Relaxed surfaces of FeCuPt6 (Fm-3m)

Miller indices refer to the conventional cell with roughly a = 7.7 Å. A slab's termination, or an adsorbate's site, needn't be the most stable one. Unless it was free, the lattice is the bulk crystal's, which may come from another functional.

A (111) slab (3 Cu, 3 Fe and 18 Pt atoms, net moment 13.5 μB), relaxed in r2SCAN with the first 8 atoms held:
24
Lattice="5.4794 0 0 -2.7397 4.7453 0 0 0 25.4048" pbc="T T F"
Pt 1.37 0.791 11.584
Pt 4.11 0.791 11.584
Fe 0 3.164 11.584
Pt 2.74 3.164 11.584
Cu 0 0 13.821
Pt 2.74 0 13.821
Pt -1.37 2.373 13.821
Pt 1.37 2.373 13.821
Pt 2.74 0.019 7.117
Pt 1.387 2.363 7.117
Pt 4.093 2.363 7.117
Fe 0 0 7.179
Cu 2.74 1.582 9.329
Pt 0 1.583 9.363
Pt -1.369 3.954 9.363
Pt 1.369 3.954 9.363
Pt 0 1.582 16.034
Pt -1.369 3.954 16.034
Pt 1.369 3.954 16.034
Fe 2.74 1.582 16.133
Pt 1.387 0.801 18.285
Pt 4.092 0.801 18.285
Pt 2.74 3.144 18.285
Cu 0 3.164 18.272

A (211) slab (7 Cu, 7 Fe and 42 Pt atoms, net moment 32.2 μB), relaxed in r2SCAN with the first 24 atoms held:
56
Lattice="5.4794 0 0 0 13.4218 0 0 0 26.0833" pbc="T T F"
Pt 0 2.237 11.064
Cu 2.74 2.237 11.064
Pt 0 8.948 11.064
Fe 2.74 8.948 11.064
Pt 1.37 0 11.855
Pt 4.11 0 11.855
Pt 1.37 6.711 11.855
Pt 4.11 6.711 11.855
Fe 0 4.474 12.646
Pt 2.74 4.474 12.646
Cu 0 11.185 12.646
Pt 2.74 11.185 12.646
Pt 1.37 2.237 13.437
Pt 4.11 2.237 13.437
Pt 1.37 8.948 13.437
Pt 4.11 8.948 13.437
Pt 0 0 14.228
Fe 2.74 0 14.228
Pt 0 6.711 14.228
Cu 2.74 6.711 14.228
Pt 1.37 4.474 15.019
Pt 4.11 4.474 15.019
Pt 1.37 11.185 15.019
Pt 4.11 11.185 15.019
Pt 1.358 13.271 7.272
Pt 4.121 13.271 7.272
Pt 0 11.069 7.945
Cu 2.74 11.079 7.96
Pt 1.366 2.177 8.746
Pt 4.114 2.177 8.746
Pt 1.395 8.887 8.724
Pt 4.085 8.887 8.724
Fe 0 0.012 9.45
Cu 0 6.689 9.487
Pt 2.74 6.715 9.504
Pt 2.74 13.401 9.538
Pt 1.359 4.46 10.212
Pt 4.121 4.46 10.212
Pt 1.368 11.182 10.314
Pt 4.112 11.182 10.314
Pt 2.74 2.241 15.773
Cu 0 2.255 15.815
Fe 0 8.968 15.927
Pt 2.74 8.965 15.905
Pt 1.373 0.007 16.554
Pt 4.106 0.007 16.554
Pt 1.39 6.752 16.583
Pt 4.089 6.752 16.583
Fe 2.74 4.515 17.323
Pt 0 4.529 17.382
Pt 0 11.218 17.371
Cu 2.74 11.235 17.353
Pt 1.357 2.369 18.144
Pt 4.122 2.369 18.144
Fe 0 0.142 18.73
Pt 2.74 0.135 18.829
